Relaxed crystal structures

Ba3FeW2O12 (C2/c), relaxed in r2SCAN+U:
{"group": "C2/c", "cell": {"a": 17.538, "b": 12.862, "c": 5.528, "beta": 108.24}, "sites": [["Ba", "4e", 0, 0.6226, 0.25], ["Ba", "8f", 0.3407, 0.6264, 0.5911], ["Fe", "4e", 0, 0.129, 0.25], ["W", "8f", 0.3298, 0.1222, 0.5762], ["O", "8f", 0.0305, 0.2006, 0.0514], ["O", "8f", 0.076, 0.0574, 0.4137], ["O", "8f", 0.3706, 0.1959, 0.3738], ["O", "8f", 0.2916, 0.2042, 0.7715], ["O", "8f", 0.409, 0.0463, 0.7829], ["O", "8f", 0.25, 0.0444, 0.3794]]}

Ba3FeW2O12 (C2/c), relaxed in r2SCAN:
{"group": "C2/c", "cell": {"a": 17.52, "b": 12.883, "c": 5.523, "beta": 108.26}, "sites": [["Ba", "4e", 0, 0.6228, 0.25], ["Ba", "8f", 0.3406, 0.6263, 0.5912], ["Fe", "4e", 0, 0.1287, 0.25], ["W", "8f", 0.3299, 0.1222, 0.5766], ["O", "8f", 0.0301, 0.2002, 0.0507], ["O", "8f", 0.0761, 0.0574, 0.413], ["O", "8f", 0.3703, 0.1959, 0.3735], ["O", "8f", 0.292, 0.204, 0.7729], ["O", "8f", 0.4093, 0.0464, 0.7821], ["O", "8f", 0.2499, 0.0446, 0.3806]]}

K8FeW3O16 (P2/m), relaxed in r2SCAN+U:
{"group": "P2/m", "cell": {"a": 12.307, "b": 12.006, "c": 7.502, "beta": 115.53}, "sites": [["K", "2m", 0.5113, 0, 0.2374], ["K", "2n", 0.5071, 0.5, 0.2344], ["K", "4o", 0.0135, 0.2431, 0.2365], ["K", "2m", 0.8451, 0, 0.2385], ["K", "2n", 0.8463, 0.5, 0.2549], ["K", "4o", 0.3427, 0.2426, 0.256], ["Fe", "2m", 0.1759, 0, 0.2285], ["W", "2n", 0.1753, 0.5, 0.2239], ["W", "4o", 0.6759, 0.2483, 0.2236], ["O", "2m", 0.322, 0, 0.3715], ["O", "2m", 0.0962, 0, 0.3568], ["O", "4o", 0.1435, 0.1114, 0.0875], ["O", "2n", 0.3325, 0.5, 0.384], ["O", "2n", 0.0869, 0.5, 0.3595], ["O", "4o", 0.1422, 0.3784, 0.0731], ["O", "4o", 0.834, 0.2478, 0.3796], ["O", "4o", 0.5869, 0.2453, 0.3586], ["O", "4o", 0.6424, 0.1289, 0.0686], ["O", "4o", 0.6421, 0.3701, 0.0747]]}

LiNi3W4O16 (P-1), relaxed in r2SCAN+U:
{"group": "P-1", "cell": {"a": 9.181, "b": 5.667, "c": 9.811, "alpha": 90.06, "beta": 90.21, "gamma": 89.96}, "sites": [["Li", "2i", 0.2495, 0.6622, 0.1242], ["Ni", "2i", 0.2501, 0.3356, 0.3737], ["Ni", "2i", 0.2504, 0.6528, 0.6248], ["Ni", "2i", 0.25, 0.3424, 0.8762], ["W", "2i", -0.004, 0.1833, 0.1256], ["W", "2i", -0.0041, 0.1805, 0.6279], ["W", "2i", 0.5031, 0.1801, 0.1206], ["W", "2i", 0.5052, 0.1842, 0.6259], ["O", "2i", 0.1082, 0.1051, 0.4641], ["O", "2i", 0.3927, 0.1011, 0.2853], ["O", "2i", 0.3891, 0.8919, 0.0323], ["O", "2i", 0.1076, 0.8889, 0.2188], ["O", "2i", 0.1307, 0.3621, 0.2075], ["O", "2i", 0.3701, 0.3676, 0.0447], ["O", "2i", 0.3742, 0.6057, 0.3031], ["O", "2i", 0.1288, 0.6153, 0.4524], ["O", "2i", 0.1078, 0.1077, 0.9646], ["O", "2i", 0.3916, 0.1124, 0.7859], ["O", "2i", 0.3887, 0.8879, 0.5326], ["O", "2i", 0.1145, 0.8907, 0.716], ["O", "2i", 0.1324, 0.3736, 0.7034], ["O", "2i", 0.3663, 0.3691, 0.5448], ["O", "2i", 0.3708, 0.6186, 0.7969], ["O", "2i", 0.1267, 0.6096, 0.9472]]}

Li2MnW3O12 (P2/c), relaxed in r2SCAN+U:
{"group": "P2/c", "cell": {"a": 4.564, "b": 5.623, "c": 14.748, "beta": 90.13}, "sites": [["Li", "4g", 0.4952, 0.6562, 0.0796], ["Mn", "2f", 0.5, 0.3234, 0.25], ["W", "2e", 0, 0.7906, 0.25], ["W", "4g", -0.0035, 0.1706, 0.0811], ["O", "4g", 0.2457, 0.1001, 0.3063], ["O", "4g", 0.1917, 0.1259, 0.6449], ["O", "4g", 0.2231, 0.1066, 0.9785], ["O", "4g", 0.2662, 0.3467, 0.1446], ["O", "4g", 0.2458, 0.3798, 0.4633], ["O", "4g", 0.2657, 0.4142, 0.797]]}

Li2FeW3O12 (P-1), relaxed in r2SCAN+U:
{"group": "P-1", "cell": {"a": 4.615, "b": 5.708, "c": 14.735, "alpha": 90.16, "beta": 91.41, "gamma": 87.92}, "sites": [["Li", "2i", 0.5018, 0.6603, 0.0798], ["Li", "2i", 0.5023, 0.6567, 0.4193], ["Fe", "2i", 0.5032, 0.3192, 0.2506], ["W", "2i", -0.0064, 0.793, 0.2517], ["W", "2i", 1.0088, 0.1702, 0.0811], ["W", "2i", 0.0215, 0.165, 0.4188], ["O", "2i", 0.2356, 0.0929, 0.3113], ["O", "2i", 0.7631, 0.1095, 0.1936], ["O", "2i", 0.2, 0.1262, 0.6456], ["O", "2i", 0.81, 0.1163, 0.8527], ["O", "2i", 0.2216, 0.101, 0.9795], ["O", "2i", 0.7788, 0.108, 0.5199], ["O", "2i", 0.2675, 0.3508, 0.1441], ["O", "2i", 0.734, 0.3452, 0.3553], ["O", "2i", 0.2426, 0.3766, 0.4651], ["O", "2i", 0.7537, 0.3763, 0.0369], ["O", "2i", 0.2672, 0.5873, 0.2977], ["O", "2i", 0.7385, 0.6074, 0.1997]]}

Li2PbW3O12 (P2/c), relaxed in r2SCAN+U:
{"group": "P2/c", "cell": {"a": 4.812, "b": 5.774, "c": 15.009, "beta": 91.52}, "sites": [["Li", "4g", 0.5034, 0.674, 0.077], ["Pb", "2f", 0.5, 0.3285, 0.25], ["W", "2e", 0, 0.8199, 0.25], ["W", "4g", 1.0008, 0.1787, 0.0769], ["O", "4g", 0.2173, 0.106, 0.3136], ["O", "4g", 0.2008, 0.0929, 0.6505], ["O", "4g", 0.2068, 0.1079, 0.9776], ["O", "4g", 0.2459, 0.3792, 0.1314], ["O", "4g", 0.2526, 0.3685, 0.465], ["O", "4g", 0.2532, 0.3747, 0.8002]]}

Li3BiW4O16 (P2/c), relaxed in r2SCAN+U:
{"group": "P2/c", "cell": {"a": 10.09, "b": 5.731, "c": 10.658, "beta": 116.58}, "sites": [["Bi", "2e", 0, 0.6557, 0.25], ["Li", "2f", 0.5, 0.6363, 0.25], ["Li", "4g", 0.7281, 0.3307, 0.2463], ["W", "4g", 0.8743, 0.1629, -0.0034], ["W", "4g", 0.3904, 0.19, 0.0058], ["O", "4g", 0.5867, 0.1135, 0.1048], ["O", "4g", 0.0812, 0.0882, 0.1107], ["O", "4g", 0.841, 0.8833, 0.1117], ["O", "4g", 0.3221, 0.9058, 0.0927], ["O", "4g", 0.8701, 0.3734, 0.1271], ["O", "4g", 0.3641, 0.3765, 0.1232], ["O", "4g", 0.6171, 0.6276, 0.1295], ["O", "4g", 0.1125, 0.6196, 0.1247]]}

Li2PbW2TeO12 (P2/c), relaxed in r2SCAN+U:
{"group": "P2/c", "cell": {"a": 4.781, "b": 5.722, "c": 15.207, "beta": 91.87}, "sites": [["Li", "4g", 0.5042, 0.6776, 0.0783], ["Pb", "2f", 0.5, 0.3601, 0.25], ["Te", "2e", 0, 0.8497, 0.25], ["W", "4g", 1.0108, 0.1794, 0.0761], ["O", "4g", 0.2168, 0.1126, 0.3116], ["O", "4g", 0.2055, 0.0946, 0.6475], ["O", "4g", 0.2111, 0.1083, 0.9786], ["O", "4g", 0.252, 0.3844, 0.1298], ["O", "4g", 0.2528, 0.3653, 0.4639], ["O", "4g", 0.2498, 0.3648, 0.8042]]}

Li2PbW3O12 (P2/c), relaxed in r2SCAN+U:
{"group": "P2/c", "cell": {"a": 6.907, "b": 5.792, "c": 14.964, "beta": 136.09}, "sites": [["Li", "4g", 0.4876, 0.6862, 0.0712], ["Pb", "2f", 0.5, 0.3363, 0.25], ["W", "2e", 0, 0.1641, 0.25], ["W", "4g", -0.0028, 0.185, 0.5889], ["O", "4g", 0.7891, 0.1053, 0.4098], ["O", "4g", 0.784, 0.1098, 0.7388], ["O", "4g", 0.7937, 0.095, 0.0774], ["O", "4g", 0.7489, 0.3655, 0.2137], ["O", "4g", 0.7552, 0.38, 0.5505], ["O", "4g", 0.7465, 0.371, 0.8809]]}

Li2PbW3O12 (C2/c), relaxed in r2SCAN+U:
{"group": "C2/c", "cell": {"a": 14.918, "b": 11.867, "c": 5.021, "beta": 103.71}, "sites": [["Pb", "4e", 0, 0.6598, 0.25], ["Li", "8f", 0.3551, 0.5869, 0.6375], ["W", "4e", 0, 0.1489, 0.25], ["W", "8f", 0.3255, 0.0902, 0.624], ["O", "8f", 0.065, 0.1994, -0.004], ["O", "8f", 0.0827, 0.0599, 0.451], ["O", "8f", 0.4133, 0.1872, 0.5433], ["O", "8f", 0.2495, 0.178, 0.7288], ["O", "8f", 0.4074, 0.0489, 0.9845], ["O", "8f", 0.2644, 0.0465, 0.2722]]}
